Relaxed structures from a DFT study of Nb on Au's site at the 1/2⟨110⟩ 60° dislocation in Au (Fm-3m)

They can include metastable forms and reference structures, such as a clean host or a free molecule. Learned potentials proposed many of the starting structures, and made any amorphous part.

The defect in the dipole's cell (Au629Nb), relaxed in PBEsol with the first 423 atoms held:
630
Lattice="43.9403 0 -0.7218 1.2405 28.2963 0.7132 0 0 8.6613" pbc="T T T"
Au 20.598 1.246 -0.286
Au 22.343 3.484 -0.265
Au 42.462 10.467 -0.264
Au 44.093 12.923 -0.321
Au 29.203 5.614 -0.243
Au 34.266 5.583 -0.192
Au 24.117 5.735 -0.234
Au 30.933 7.942 -0.177
Au 25.957 8.037 -0.189
Au 40.888 8.031 -0.162
Au 37.557 10.347 -0.157
Au 39.202 12.779 -0.186
Au 41.219 1.049 -0.068
Au 39.33 5.637 -0.109
Au 35.922 7.942 -0.146
Au 32.637 10.303 -0.128
Au 27.719 10.375 -0.126
Au 42.842 3.41 -0.025
Au 24.541 12.894 -0.036
Au 21.354 15.452 0.074
Au 19.93 20.302 0.224
Au 3.418 10.666 0.269
Au 1.867 8.208 0.388
Au 1.799 15.387 0.369
Au 20.11 27.293 0.397
Au 0.494 5.775 0.713
Au 44.384 24.811 0.692
Au 2.457 1.239 0.805
Au 4.097 3.591 0.917
Au 7.662 1.351 1.085
Au 18.012 1.334 1.193
Au 12.848 1.4 1.218
Au 19.751 3.582 1.217
Au 31.735 5.588 1.218
Au 26.666 5.664 1.198
Au 21.545 5.822 1.233
Au 5.761 5.899 1.224
Au 43.357 8.107 1.224
Au 40.011 10.398 1.245
Au 41.647 12.837 1.196
Au 43.294 15.285 1.17
Au 9.334 3.659 1.262
Au 14.542 3.7 1.284
Au 36.798 5.597 1.295
Au 16.305 5.97 1.303
Au 33.429 7.931 1.283
Au 28.44 7.978 1.257
Au 38.409 7.977 1.301
Au 23.492 8.119 1.263
Au 18.646 8.322 1.307
Au 30.175 10.324 1.317
Au 35.1 10.313 1.308
Au 25.274 10.454 1.323
Au 43.805 1.14 1.448
Au 40.27 3.332 1.357
Au 41.872 5.698 1.374
Au 11.007 5.981 1.366
Au 9.122 8.33 1.445
Au 13.89 8.419 1.369
Au 20.42 10.669 1.357
Au 15.572 10.831 1.417
Au 22.11 13.006 1.426
Au 10.721 10.801 1.496
Au 12.356 13.234 1.533
Au 17.24 13.196 1.471
Au 18.917 15.545 1.533
Au 4.005 22.616 1.545
Au 2.067 27.171 1.468
Au 5.866 10.718 1.619
Au 7.485 13.149 1.627
Au 9.132 15.587 1.625
Au 14.023 15.634 1.564
Au 20.619 17.889 1.6
Au 10.79 18.008 1.618
Au 15.715 18.008 1.606
Au 7.477 20.34 1.625
Au 12.456 20.394 1.639
Au 9.081 22.722 1.625
Au 5.604 24.982 1.56
Au 7.237 27.334 1.633
Au 4.296 8.295 1.67
Au 4.246 15.476 1.737
Au 5.88 17.917 1.686
Au 2.531 20.204 1.712
Au 17.445 20.357 1.665
Au 14.144 22.739 1.703
Au 19.211 22.674 1.725
Au 10.732 25.063 1.705
Au 0.971 10.565 1.813
Au 2.598 13.026 1.765
Au 0.98 17.745 1.847
Au 20.953 24.951 1.775
Au 15.841 25.058 1.786
Au 12.407 27.382 1.825
Au 17.54 27.356 1.858
Au 43.414 27.073 2.108
Au 1.488 3.501 2.22
Au 3.093 5.848 2.314
Au 5.052 1.319 2.366
Au 20.598 1.246 2.601
Au 10.262 1.38 2.627
Au 22.343 3.484 2.622
Au 6.723 3.623 2.591
Au 29.203 5.614 2.644
Au 42.462 10.467 2.623
Au 44.093 12.923 2.566
Au 44.024 20.101 2.555
Au 15.429 1.388 2.66
Au 11.938 3.695 2.737
Au 17.148 3.66 2.698
Au 34.266 5.583 2.695
Au 24.117 5.735 2.653
Au 18.942 5.908 2.709
Au 30.933 7.942 2.711
Au 35.922 7.942 2.741
Au 25.957 8.037 2.698
Au 40.888 8.031 2.725
Au 21.054 8.219 2.725
Au 37.557 10.347 2.73
Au 39.202 12.779 2.701
Au 41.219 1.049 2.819
Au 39.33 5.637 2.779
Au 8.383 5.939 2.796
Au 13.651 5.997 2.784
Au 11.514 8.386 2.846
Au 16.263 8.397 2.781
Au 32.637 10.303 2.759
Au 27.719 10.375 2.761
Au 22.843 10.556 2.78
Au 17.998 10.77 2.828
Au 42.842 3.41 2.863
Au 13.146 10.839 2.897
Au 24.541 12.894 2.851
Au 19.678 13.114 2.891
Au 14.798 13.238 2.943
Au 1.439 22.538 2.922
Au 3.031 24.902 2.941
Au 6.713 8.3 2.967
Au 8.297 10.752 2.992
Au 9.92 13.196 3.019
Au 21.354 15.452 2.961
Au 11.576 15.624 3.033
Au 16.472 15.608 2.99
Au 18.173 17.963 3.049
Au 6.548 22.679 3.028
Au 4.653 27.264 2.984
Au 5.044 13.1 3.134
Au 6.69 15.538 3.118
Au 8.333 17.971 3.086
Au 13.252 18.023 3.052
Au 4.998 20.283 3.091
Au 19.93 20.302 3.111
Au 9.963 20.378 3.069
Au 14.952 20.387 3.098
Au 11.613 22.74 3.112
Au 8.168 25.039 3.072
Au 3.418 10.666 3.156
Au 3.428 17.845 3.199
Au 16.676 22.719 3.165
Au 18.393 25.019 3.232
Au 13.289 25.069 3.204
Au 9.827 27.364 3.191
Au 1.867 8.208 3.275
Au 1.799 15.387 3.256
Au 20.11 27.293 3.284
Au 14.975 27.384 3.3
Au 0.494 5.775 3.6
Au 44.384 24.811 3.579
Au 2.457 1.239 3.692
Au 4.097 3.591 3.804
Au 7.662 1.351 3.972
Au 18.012 1.334 4.08
Au 12.848 1.4 4.105
Au 19.751 3.582 4.104
Au 9.334 3.659 4.149
Au 31.735 5.588 4.105
Au 26.666 5.664 4.085
Au 21.545 5.822 4.12
Au 5.761 5.899 4.111
Au 28.44 7.978 4.144
Au 43.357 8.107 4.111
Au 40.011 10.398 4.132
Au 41.647 12.837 4.083
Au 43.294 15.285 4.057
Au 40.27 3.332 4.244
Au 14.542 3.7 4.171
Au 36.798 5.597 4.182
Au 16.305 5.97 4.191
Au 33.429 7.931 4.17
Au 38.409 7.977 4.188
Au 23.492 8.119 4.15
Au 18.646 8.322 4.194
Au 30.175 10.324 4.204
Au 35.1 10.313 4.195
Au 25.274 10.454 4.21
Au 20.42 10.669 4.245
Au 43.805 1.14 4.335
Au 41.872 5.698 4.261
Au 11.007 5.981 4.253
Au 9.122 8.33 4.332
Au 13.89 8.419 4.257
Au 15.572 10.831 4.304
Au 22.11 13.006 4.313
Au 10.721 10.801 4.383
Au 12.356 13.234 4.42
Au 17.24 13.196 4.358
Au 18.917 15.545 4.42
Au 4.005 22.616 4.433
Au 5.604 24.982 4.447
Au 2.067 27.171 4.355
Au 5.866 10.718 4.506
Au 7.485 13.149 4.514
Au 9.132 15.587 4.512
Au 14.023 15.634 4.451
Au 20.619 17.889 4.487
Au 10.79 18.008 4.505
Au 15.715 18.008 4.493
Au 7.477 20.34 4.512
Au 12.456 20.394 4.526
Au 9.081 22.722 4.512
Au 7.237 27.334 4.52
Au 4.296 8.295 4.557
Au 4.246 15.476 4.624
Au 5.88 17.917 4.573
Au 2.531 20.204 4.599
Au 17.445 20.357 4.552
Au 14.144 22.739 4.59
Au 19.211 22.674 4.612
Au 10.732 25.063 4.592
Au 0.971 10.565 4.7
Au 2.598 13.026 4.652
Au 0.98 17.745 4.734
Au 20.953 24.951 4.662
Au 15.841 25.058 4.673
Au 12.407 27.382 4.712
Au 17.54 27.356 4.746
Au 43.414 27.073 4.996
Au 1.488 3.501 5.107
Au 3.093 5.848 5.201
Au 5.052 1.319 5.253
Au 44.024 20.101 5.442
Au 20.598 1.246 5.488
Au 10.262 1.38 5.514
Au 15.429 1.388 5.547
Au 22.343 3.484 5.51
Au 6.723 3.623 5.478
Au 29.203 5.614 5.531
Au 24.117 5.735 5.54
Au 42.462 10.467 5.51
Au 44.093 12.923 5.453
Au 11.938 3.695 5.624
Au 17.148 3.66 5.586
Au 34.266 5.583 5.582
Au 18.942 5.908 5.596
Au 30.933 7.942 5.598
Au 35.922 7.942 5.628
Au 25.957 8.037 5.586
Au 40.888 8.031 5.612
Au 21.054 8.219 5.612
Au 32.637 10.303 5.647
Au 37.557 10.347 5.617
Au 27.719 10.375 5.648
Au 39.202 12.779 5.588
Au 41.219 1.049 5.706
Au 39.33 5.637 5.666
Au 8.383 5.94 5.683
Au 13.651 5.997 5.671
Au 11.514 8.386 5.733
Au 16.263 8.397 5.668
Au 22.843 10.556 5.667
Au 17.998 10.77 5.715
Au 24.541 12.894 5.738
Au 42.842 3.41 5.75
Au 13.145 10.839 5.784
Au 19.678 13.114 5.778
Au 14.798 13.238 5.83
Au 21.354 15.452 5.848
Au 1.439 22.538 5.809
Au 3.031 24.902 5.828
Au 6.713 8.3 5.855
Au 8.297 10.752 5.879
Au 9.92 13.196 5.906
Au 11.576 15.624 5.92
Au 16.472 15.608 5.877
Au 13.252 18.023 5.939
Au 18.173 17.963 5.936
Au 6.548 22.679 5.916
Au 4.653 27.264 5.871
Au 3.418 10.666 6.043
Au 5.044 13.1 6.021
Au 6.69 15.538 6.005
Au 8.333 17.971 5.973
Au 4.998 20.283 5.978
Au 19.93 20.302 5.998
Au 9.963 20.378 5.956
Au 14.952 20.387 5.985
Au 11.613 22.74 5.999
Au 8.168 25.039 5.959
Au 1.799 15.387 6.143
Au 3.428 17.845 6.086
Au 16.676 22.719 6.052
Au 18.393 25.019 6.119
Au 13.289 25.069 6.091
Au 9.827 27.364 6.078
Au 1.867 8.208 6.162
Au 20.11 27.293 6.171
Au 14.975 27.384 6.187
Au 0.494 5.775 6.487
Au 44.384 24.811 6.466
Au 2.457 1.239 6.579
Au 4.097 3.591 6.692
Au 7.662 1.351 6.859
Au 43.294 15.285 6.944
Au 18.012 1.334 6.968
Au 12.848 1.4 6.992
Au 19.751 3.582 6.991
Au 9.334 3.659 7.037
Au 31.735 5.588 6.992
Au 26.666 5.664 6.973
Au 21.545 5.822 7.007
Au 5.761 5.899 6.998
Au 28.44 7.978 7.031
Au 23.492 8.119 7.038
Au 43.357 8.107 6.999
Au 40.011 10.398 7.019
Au 41.647 12.837 6.971
Au 40.27 3.332 7.131
Au 14.542 3.7 7.058
Au 36.798 5.597 7.069
Au 41.872 5.698 7.149
Au 11.007 5.981 7.14
Au 16.305 5.97 7.078
Au 33.429 7.931 7.057
Au 38.409 7.977 7.075
Au 18.646 8.322 7.081
Au 13.89 8.419 7.144
Au 30.175 10.324 7.091
Au 35.1 10.313 7.083
Au 25.274 10.454 7.098
Au 20.42 10.669 7.131
Au 43.805 1.14 7.223
Au 9.122 8.33 7.219
Au 15.572 10.831 7.191
Au 22.11 13.006 7.2
Au 17.24 13.196 7.245
Au 2.067 27.171 7.242
Au 10.721 10.801 7.27
Au 12.356 13.234 7.307
Au 18.917 15.545 7.307
Au 14.023 15.634 7.338
Au 4.005 22.616 7.32
Au 5.604 24.982 7.334
Au 4.296 8.295 7.444
Au 5.866 10.718 7.393
Au 7.485 13.149 7.402
Au 9.132 15.587 7.399
Au 20.619 17.889 7.374
Au 10.79 18.008 7.392
Au 15.715 18.008 7.38
Au 7.477 20.34 7.399
Au 12.456 20.394 7.413
Au 17.445 20.357 7.439
Au 9.081 22.722 7.399
Au 7.237 27.334 7.407
Au 2.598 13.026 7.539
Au 4.246 15.476 7.511
Au 5.88 17.917 7.461
Au 2.531 20.204 7.486
Au 14.144 22.739 7.477
Au 19.211 22.674 7.499
Au 20.953 24.951 7.549
Au 10.732 25.063 7.479
Au 0.971 10.565 7.586
Au 0.98 17.745 7.621
Au 15.841 25.058 7.56
Au 12.407 27.382 7.599
Au 17.54 27.356 7.633
Au 43.414 27.073 7.883
Au 1.488 3.502 7.994
Au 5.052 1.319 8.14
Au 3.093 5.848 8.088
Au 44.024 20.101 8.33
Au 10.262 1.38 8.401
Au 15.429 1.388 8.434
Au 6.723 3.623 8.365
Au 11.938 3.695 8.511
Au 17.148 3.66 8.472
Au 18.942 5.908 8.483
Au 21.054 8.219 8.499
Au 8.383 5.939 8.569
Au 13.651 5.997 8.558
Au 11.514 8.386 8.62
Au 16.263 8.397 8.555
Au 22.843 10.556 8.554
Au 17.998 10.77 8.602
Au 6.713 8.3 8.741
Au 13.146 10.839 8.671
Au 19.678 13.114 8.665
Au 14.798 13.238 8.717
Au 1.439 22.538 8.695
Au 3.031 24.902 8.715
Au 8.297 10.752 8.766
Au 9.92 13.196 8.793
Au 11.576 15.624 8.807
Au 16.472 15.608 8.764
Au 13.252 18.023 8.826
Au 18.173 17.963 8.823
Au 9.963 20.378 8.843
Au 6.548 22.679 8.802
Au 8.168 25.039 8.846
Au 4.653 27.264 8.757
Au 5.044 13.1 8.908
Au 6.69 15.538 8.892
Au 8.333 17.971 8.86
Au 4.998 20.283 8.865
Au 14.952 20.387 8.872
Au 11.613 22.74 8.886
Au 16.676 22.719 8.939
Au 3.428 17.845 8.973
Au 18.393 25.019 9.006
Au 13.289 25.069 8.977
Au 9.827 27.364 8.965
Au 14.975 27.384 9.074
Au 30.897 0.949 -0.378
Au 25.76 1.046 -0.359
Au 36.052 0.962 -0.275
Au 27.481 3.314 -0.309
Au 32.586 3.257 -0.282
Au 37.711 3.284 -0.155
Au 40.848 15.215 -0.2
Au 42.472 17.647 -0.217
Au 29.422 12.727 -0.065
Au 34.317 12.7 -0.105
Au 35.974 15.121 -0.088
Au 37.595 17.569 -0.059
Au 31.096 15.09 -0.016
Au 26.218 15.233 0.034
Au 32.743 17.491 0.032
Au 39.176 20.025 -0.026
Au 27.903 17.577 0.096
Au 23.052 17.79 0.144
Au 29.635 19.944 0.142
Au 34.347 19.954 0.089
Nb 32.231 22.302 0.148
Au 37.468 22.379 0.126
Au 24.834 20.127 0.199
Au 26.955 22.429 0.214
Au 33.897 24.607 0.19
Au 28.701 24.684 0.228
Au 21.761 22.607 0.271
Au 39.143 24.692 0.317
Au 23.531 24.858 0.302
Au 30.442 26.943 0.264
Au 35.608 26.939 0.292
Au 25.274 27.093 0.325
Au 40.816 26.996 0.543
Au 42.774 22.467 0.582
Au 33.47 0.942 1.093
Au 28.334 0.977 1.066
Au 23.183 1.14 1.118
Au 30.034 3.276 1.136
Au 35.144 3.259 1.213
Au 24.919 3.388 1.15
Au 38.637 0.984 1.28
Au 36.761 12.733 1.305
Au 38.409 15.171 1.305
Au 40.024 17.602 1.317
Au 41.594 20.023 1.276
Au 31.87 12.694 1.363
Au 26.976 12.795 1.391
Au 33.538 15.092 1.395
Au 35.171 17.522 1.43
Au 28.652 15.139 1.453
Au 23.785 15.34 1.499
Au 30.324 17.499 1.512
Au 36.76 19.988 1.483
Au 25.475 17.675 1.566
Au 32.002 19.922 1.574
Au 27.243 20.017 1.614
Au 34.802 22.34 1.569
Au 29.646 22.366 1.601
Au 31.353 24.618 1.619
Au 22.396 20.227 1.661
Au 40.106 22.418 1.68
Au 24.336 22.52 1.692
Au 36.534 24.659 1.652
Au 26.123 24.755 1.709
Au 33.027 26.933 1.706
Au 27.859 27.006 1.735
Au 38.209 26.969 1.826
Au 22.689 27.199 1.808
Au 41.771 24.725 1.985
Au 30.897 0.949 2.507
Au 25.762 1.047 2.528
Au 36.048 0.959 2.612
Au 27.479 3.323 2.574
Au 32.587 3.256 2.604
Au 37.708 3.279 2.733
Au 40.848 15.216 2.688
Au 42.471 17.648 2.67
Au 29.42 12.726 2.822
Au 34.318 12.696 2.78
Au 35.975 15.123 2.799
Au 37.593 17.57 2.828
Au 31.095 15.088 2.872
Au 26.217 15.23 2.921
Au 32.747 17.473 2.924
Au 39.173 20.025 2.859
Au 27.897 17.569 2.983
Au 23.051 17.79 3.03
Au 29.618 19.929 3.034
Au 34.386 19.915 2.988
Au 32.228 22.339 3.01
Au 37.475 22.379 3.009
Au 24.835 20.126 3.086
Au 26.953 22.434 3.095
Au 33.951 24.647 3.093
Au 28.732 24.677 3.108
Au 21.759 22.608 3.158
Au 39.148 24.694 3.203
Au 23.533 24.858 3.189
Au 30.443 26.948 3.152
Au 35.618 26.946 3.18
Au 25.275 27.094 3.212
Au 40.819 26.998 3.43
Au 42.777 22.468 3.468
Au 33.469 0.945 3.982
Au 28.326 0.993 3.951
Au 23.182 1.142 4.005
Au 30.035 3.272 4.024
Au 24.919 3.39 4.037
Au 35.145 3.261 4.101
Au 38.638 0.984 4.168
Au 31.87 12.692 4.249
Au 36.761 12.729 4.192
Au 38.409 15.17 4.191
Au 40.023 17.604 4.205
Au 41.593 20.024 4.162
Au 26.977 12.796 4.279
Au 28.654 15.141 4.341
Au 33.54 15.073 4.285
Au 35.172 17.51 4.323
Au 23.785 15.341 4.386
Au 30.325 17.497 4.396
Au 31.995 19.916 4.449
Au 36.777 19.99 4.379
Au 25.475 17.676 4.454
Au 27.24 20.025 4.503
Au 22.395 20.226 4.548
Au 34.864 22.338 4.457
Au 29.567 22.362 4.501
Au 31.329 24.635 4.526
Au 36.549 24.661 4.542
Au 40.108 22.418 4.566
Au 24.333 22.523 4.578
Au 26.129 24.756 4.595
Au 33.021 26.938 4.593
Au 27.863 27.006 4.619
Au 38.214 26.971 4.714
Au 22.688 27.199 4.694
Au 41.772 24.725 4.874
Au 30.898 0.947 5.398
Au 25.76 1.047 5.416
Au 36.049 0.959 5.499
Au 27.48 3.32 5.468
Au 32.587 3.257 5.491
Au 37.708 3.281 5.619
Au 40.848 15.216 5.574
Au 42.471 17.648 5.556
Au 29.42 12.726 5.71
Au 34.318 12.692 5.673
Au 35.976 15.121 5.686
Au 37.595 17.57 5.717
Au 31.095 15.088 5.76
Au 26.218 15.23 5.808
Au 32.748 17.483 5.802
Au 39.178 20.026 5.751
Au 27.897 17.57 5.871
Au 23.052 17.79 5.917
Au 29.618 19.93 5.914
Au 34.385 19.923 5.852
Au 32.213 22.345 5.944
Au 37.471 22.378 5.906
Au 33.949 24.647 5.944
Au 24.837 20.128 5.972
Au 26.95 22.434 5.993
Au 21.76 22.608 6.046
Au 28.734 24.678 6.002
Au 30.443 26.951 6.036
Au 39.143 24.693 6.091
Au 23.532 24.858 6.076
Au 35.617 26.947 6.067
Au 25.274 27.094 6.098
Au 40.818 26.996 6.318
Au 42.773 22.468 6.355
Au 28.333 0.976 6.839
Au 33.468 0.943 6.871
Au 23.183 1.141 6.892
Au 30.034 3.275 6.911
Au 24.919 3.389 6.925
Au 35.143 3.258 6.988
Au 38.636 0.982 7.055
Au 31.87 12.692 7.137
Au 36.762 12.733 7.078
Au 38.409 15.171 7.08
Au 40.025 17.602 7.092
Au 41.595 20.023 7.051
Au 26.976 12.794 7.166
Au 28.652 15.139 7.229
Au 33.537 15.092 7.17
Au 35.172 17.519 7.213
Au 23.785 15.339 7.273
Au 30.323 17.498 7.282
Au 25.475 17.675 7.341
Au 31.999 19.928 7.326
Au 36.761 19.991 7.273
Au 34.793 22.349 7.349
Au 27.242 20.018 7.393
Au 22.397 20.225 7.433
Au 29.639 22.373 7.399
Au 31.353 24.621 7.434
Au 36.529 24.659 7.433
Au 40.104 22.417 7.452
Au 24.335 22.521 7.466
Au 26.123 24.755 7.48
Au 33.029 26.932 7.482
Au 27.859 27.006 7.503
Au 38.207 26.967 7.602
Au 22.688 27.199 7.581
Au 41.769 24.724 7.761
